Relaxed structures from a DFT study of the etch step CH2F2(g) → CH2F (on 1 Hf and 1 O) + F (on 1 Hf) (CH2F2 breaking its C-F bond) on bare monoclinic HfO2(-111)

They can include metastable forms and reference structures, such as a clean host or a free molecule. Learned potentials proposed many of the starting structures, and made any amorphous part.

A slab (CF2H2Hf36O72), relaxed in r2SCAN+rVV10 with the first 36 atoms held:
113
Lattice="11.8704 0 0 -4.9449 11.0328 0 0 0 25" pbc="T T F"
O 7.925 3.174 6
O 2.319 6.852 6
O -3.286 10.529 6
O 10.59 0.415 6.448
O 4.985 4.093 6.448
O -0.62 7.771 6.448
O 4.385 0.5 6.553
O -1.22 4.177 6.553
O 5.045 7.855 6.553
O 8.164 0.628 6.949
Hf 9.442 2.306 6.904
O 2.559 4.306 6.949
Hf 3.837 5.984 6.904
O -3.046 7.983 6.949
Hf -1.768 9.662 6.904
O 1.771 1.988 7.136
O 8.036 5.665 7.136
O 2.431 9.343 7.136
Hf 3.791 2.556 7.16
Hf -1.815 6.234 7.16
Hf 4.451 9.911 7.16
Hf 6.25 0.095 7.445
Hf 0.579 0.316 7.425
Hf 0.645 3.773 7.445
Hf 6.844 3.994 7.425
Hf 6.91 7.45 7.445
Hf 1.239 7.671 7.425
O 5.826 2.099 7.943
O 0.221 5.776 7.943
O 6.486 9.454 7.943
O -0.571 2.208 8.154
O 5.695 5.886 8.154
O 0.089 9.564 8.154
O 8.513 3.061 8.492
O 2.908 6.738 8.492
O -2.697 10.416 8.492
O 3.736 2.895 9.129
O -1.868 6.566 9.131
O 4.397 10.255 9.131
O 6.637 0.182 9.499
O 1.032 3.859 9.497
O 7.298 7.536 9.495
O 0.226 0.263 9.733
O 6.491 3.94 9.734
O 0.886 7.617 9.734
Hf 5.485 2.026 10.042
Hf -0.117 5.698 10.033
Hf 6.143 9.38 10.031
O 4.217 0.427 10.203
O -1.392 4.107 10.202
O 4.87 7.788 10.181
Hf -0.284 2.241 10.273
Hf 5.975 5.918 10.268
Hf 0.376 9.594 10.272
Hf 8.538 3.527 10.5
Hf 2.934 7.22 10.498
Hf -2.671 10.894 10.499
O 9.648 1.67 10.58
O 4.04 5.352 10.585
O -1.57 9.024 10.566
Hf 8.368 0.081 10.748
Hf 2.772 3.752 10.747
Hf -2.835 7.438 10.734
O 1.762 1.838 11.045
O 8.028 5.511 11.041
O 2.426 9.197 11.041
O 7.229 1.92 11.282
O 1.617 5.595 11.282
O -3.992 9.272 11.277
O 4.496 2.879 11.638
O -1.086 6.564 11.645
O 5.173 10.233 11.648
O -0.251 2.728 12.281
O 6.018 6.444 12.267
O 0.389 10.038 12.283
O 8.828 3.572 12.631
O 3.22 7.254 12.617
O -2.384 10.916 12.614
O 8.026 0.009 12.839
O 2.433 3.682 12.847
O -3.175 7.357 12.823
Hf 1.412 1.779 13.347
Hf 7.688 5.461 13.294
Hf 2.005 5.69 13.331
Hf -3.601 9.356 13.329
Hf 7.604 2.013 13.359
Hf 2.068 9.144 13.352
O 6.455 3.814 13.516
O 0.221 0.11 13.625
Hf 4.451 3.217 13.631
Hf -1.141 6.899 13.615
Hf 5.126 10.581 13.615
O 5.677 1.46 13.743
O 0.881 7.469 13.655
O 0.089 5.153 13.838
Hf -1.182 3.468 13.868
Hf 5.076 7.153 13.859
O 6.367 8.826 13.867
Hf -0.533 10.83 13.86
O 9.508 1.583 14.2
O 3.864 5.303 14.229
O -1.743 8.948 14.23
O 3.259 1.662 14.33
O -2.346 5.364 14.327
O 3.931 9.037 14.326
O 0.333 2.599 14.776
O 6.591 6.239 14.765
O 0.991 9.976 14.776
F 7.374 2.672 15.853
F 5.198 3.145 15.989
H 6.63 4.561 15.986
C 6.456 3.561 16.391
H 6.499 3.449 17.471

A slab (CF2H2Hf36O72), relaxed in r2SCAN+rVV10 with the first 36 atoms held:
113
Lattice="11.8704 0 0 -4.9449 11.0328 0 0 0 25" pbc="T T F"
O 7.925 3.174 6
O 2.319 6.852 6
O -3.286 10.529 6
O 10.59 0.415 6.448
O 4.985 4.093 6.448
O -0.62 7.771 6.448
O 4.385 0.5 6.553
O -1.22 4.177 6.553
O 5.045 7.855 6.553
O 8.164 0.628 6.949
Hf 9.442 2.306 6.904
O 2.559 4.306 6.949
Hf 3.837 5.984 6.904
O -3.046 7.983 6.949
Hf -1.768 9.662 6.904
O 1.771 1.988 7.136
O 8.036 5.665 7.136
O 2.431 9.343 7.136
Hf 3.791 2.556 7.16
Hf -1.815 6.234 7.16
Hf 4.451 9.911 7.16
Hf 6.25 0.095 7.445
Hf 0.579 0.316 7.425
Hf 0.645 3.773 7.445
Hf 6.844 3.994 7.425
Hf 6.91 7.45 7.445
Hf 1.239 7.671 7.425
O 5.826 2.099 7.943
O 0.221 5.776 7.943
O 6.486 9.454 7.943
O -0.571 2.208 8.154
O 5.695 5.886 8.154
O 0.089 9.564 8.154
O 8.513 3.061 8.492
O 2.908 6.738 8.492
O -2.697 10.416 8.492
O 3.734 2.894 9.135
O -1.868 6.565 9.131
O 4.398 10.25 9.129
O 6.633 0.183 9.498
O 1.036 3.858 9.5
O 7.296 7.534 9.495
O 0.227 0.264 9.734
O 6.491 3.942 9.731
O 0.884 7.614 9.735
Hf 5.477 2.029 10.043
Hf -0.115 5.697 10.033
Hf 6.146 9.378 10.031
O 4.213 0.43 10.204
O -1.39 4.108 10.197
O 4.873 7.787 10.196
Hf -0.284 2.241 10.273
Hf 5.976 5.915 10.27
Hf 0.374 9.594 10.271
Hf 8.54 3.537 10.496
Hf 2.932 7.217 10.497
Hf -2.672 10.891 10.5
O 9.645 1.671 10.576
O 4.037 5.351 10.576
O -1.57 9.022 10.568
Hf 8.37 0.078 10.737
Hf -2.837 7.431 10.738
Hf 2.779 3.75 10.762
O 8.025 5.514 11.045
O 2.422 9.196 11.034
O 1.762 1.838 11.054
O 7.224 1.922 11.273
O 1.617 5.59 11.287
O -3.993 9.267 11.275
O -1.089 6.56 11.645
O 5.174 10.239 11.643
O 4.521 2.892 11.662
O -0.264 2.721 12.282
O 6.006 6.399 12.278
O 0.392 10.053 12.281
O 8.819 3.575 12.619
O 3.212 7.258 12.614
O -2.393 10.907 12.611
O 8.029 0.001 12.827
O -3.18 7.354 12.829
O 2.435 3.68 12.862
Hf 1.404 1.777 13.347
Hf 7.601 2.006 13.322
Hf 7.676 5.457 13.331
Hf 2.002 5.689 13.336
Hf 2.064 9.142 13.347
Hf -3.605 9.355 13.327
O 0.213 0.11 13.635
Hf -1.145 6.898 13.615
O 0.875 7.468 13.646
Hf 5.119 10.58 13.611
Hf 4.455 3.21 13.678
O 6.489 3.79 13.66
O 5.69 1.459 13.801
O 0.085 5.151 13.836
O 6.352 8.83 13.833
Hf -1.191 3.472 13.869
Hf 5.063 7.16 13.853
Hf -0.537 10.82 13.865
O 9.464 1.602 14.224
O 3.87 5.318 14.224
O -1.744 8.949 14.228
O 3.253 1.641 14.312
O -2.347 5.362 14.331
O 3.926 9.041 14.324
O 0.32 2.598 14.774
O 6.588 6.283 14.774
O 0.986 9.96 14.774
F 4.79 3.24 16.016
H 5.883 4.949 16.138
C 5.308 4.3 16.803
F 4.251 4.956 17.311
H 5.861 3.815 17.607

A slab (CF2H2Hf36O72), relaxed in r2SCAN+rVV10 with the first 36 atoms held:
113
Lattice="11.8704 0 0 -4.9449 11.0328 0 0 0 25" pbc="T T F"
O 7.925 3.174 6
O 2.319 6.852 6
O -3.286 10.529 6
O 10.59 0.415 6.448
O 4.985 4.093 6.448
O -0.62 7.771 6.448
O 4.385 0.5 6.553
O -1.22 4.177 6.553
O 5.045 7.855 6.553
O 8.164 0.628 6.949
Hf 9.442 2.306 6.904
O 2.559 4.306 6.949
Hf 3.837 5.984 6.904
O -3.046 7.983 6.949
Hf -1.768 9.662 6.904
O 1.771 1.988 7.136
O 8.036 5.665 7.136
O 2.431 9.343 7.136
Hf 3.791 2.556 7.16
Hf -1.815 6.234 7.16
Hf 4.451 9.911 7.16
Hf 6.25 0.095 7.445
Hf 0.579 0.316 7.425
Hf 0.645 3.773 7.445
Hf 6.844 3.994 7.425
Hf 6.91 7.45 7.445
Hf 1.239 7.671 7.425
O 5.826 2.099 7.943
O 0.221 5.776 7.943
O 6.486 9.454 7.943
O -0.571 2.208 8.154
O 5.695 5.886 8.154
O 0.089 9.564 8.154
O 8.513 3.061 8.492
O 2.908 6.738 8.492
O -2.697 10.416 8.492
O 3.733 2.893 9.135
O -1.868 6.565 9.131
O 4.397 10.249 9.129
O 6.633 0.183 9.498
O 1.036 3.858 9.5
O 7.296 7.534 9.495
O 0.227 0.264 9.734
O 6.491 3.941 9.731
O 0.884 7.613 9.735
Hf 5.477 2.03 10.044
Hf -0.115 5.697 10.033
Hf 6.145 9.378 10.031
O 4.213 0.429 10.205
O -1.39 4.107 10.196
O 4.874 7.786 10.197
Hf -0.284 2.241 10.274
Hf 5.976 5.916 10.27
Hf 0.374 9.594 10.272
Hf 8.54 3.537 10.495
Hf 2.932 7.215 10.498
Hf -2.673 10.892 10.5
O 9.644 1.67 10.575
O 4.036 5.351 10.573
O -1.57 9.022 10.567
Hf 8.369 0.077 10.738
Hf -2.838 7.431 10.738
Hf 2.779 3.75 10.763
O 8.024 5.514 11.044
O 2.422 9.195 11.034
O 1.762 1.838 11.054
O 7.224 1.921 11.273
O 1.618 5.59 11.287
O -3.994 9.268 11.275
O -1.089 6.56 11.645
O 5.174 10.24 11.643
O 4.52 2.892 11.662
O -0.265 2.721 12.282
O 6.003 6.393 12.279
O 0.391 10.051 12.281
O 8.818 3.575 12.617
O 3.212 7.256 12.615
O -2.395 10.906 12.611
O 8.029 0.001 12.827
O -3.18 7.354 12.828
O 2.436 3.68 12.863
Hf 1.404 1.777 13.347
Hf 7.601 2.006 13.321
Hf 7.676 5.456 13.33
Hf 2.001 5.689 13.337
Hf 2.063 9.141 13.347
Hf -3.606 9.354 13.327
O 0.212 0.11 13.636
Hf -1.145 6.897 13.615
O 0.874 7.467 13.645
Hf 5.118 10.578 13.612
Hf 4.454 3.208 13.679
O 6.489 3.789 13.664
O 5.688 1.457 13.794
O 0.084 5.15 13.837
O 6.35 8.828 13.828
Hf -1.191 3.472 13.87
Hf 5.063 7.158 13.854
Hf -0.538 10.818 13.865
O 9.463 1.603 14.224
O 3.866 5.319 14.233
O -1.744 8.948 14.227
O 3.252 1.641 14.312
O -2.348 5.361 14.33
O 3.925 9.04 14.324
O 0.321 2.599 14.773
O 6.589 6.283 14.774
O 0.984 9.959 14.774
F 4.799 3.223 16.01
H 5.89 4.937 16.112
C 5.41 4.233 16.796
H 6.068 3.7 17.481
F 4.423 4.83 17.484
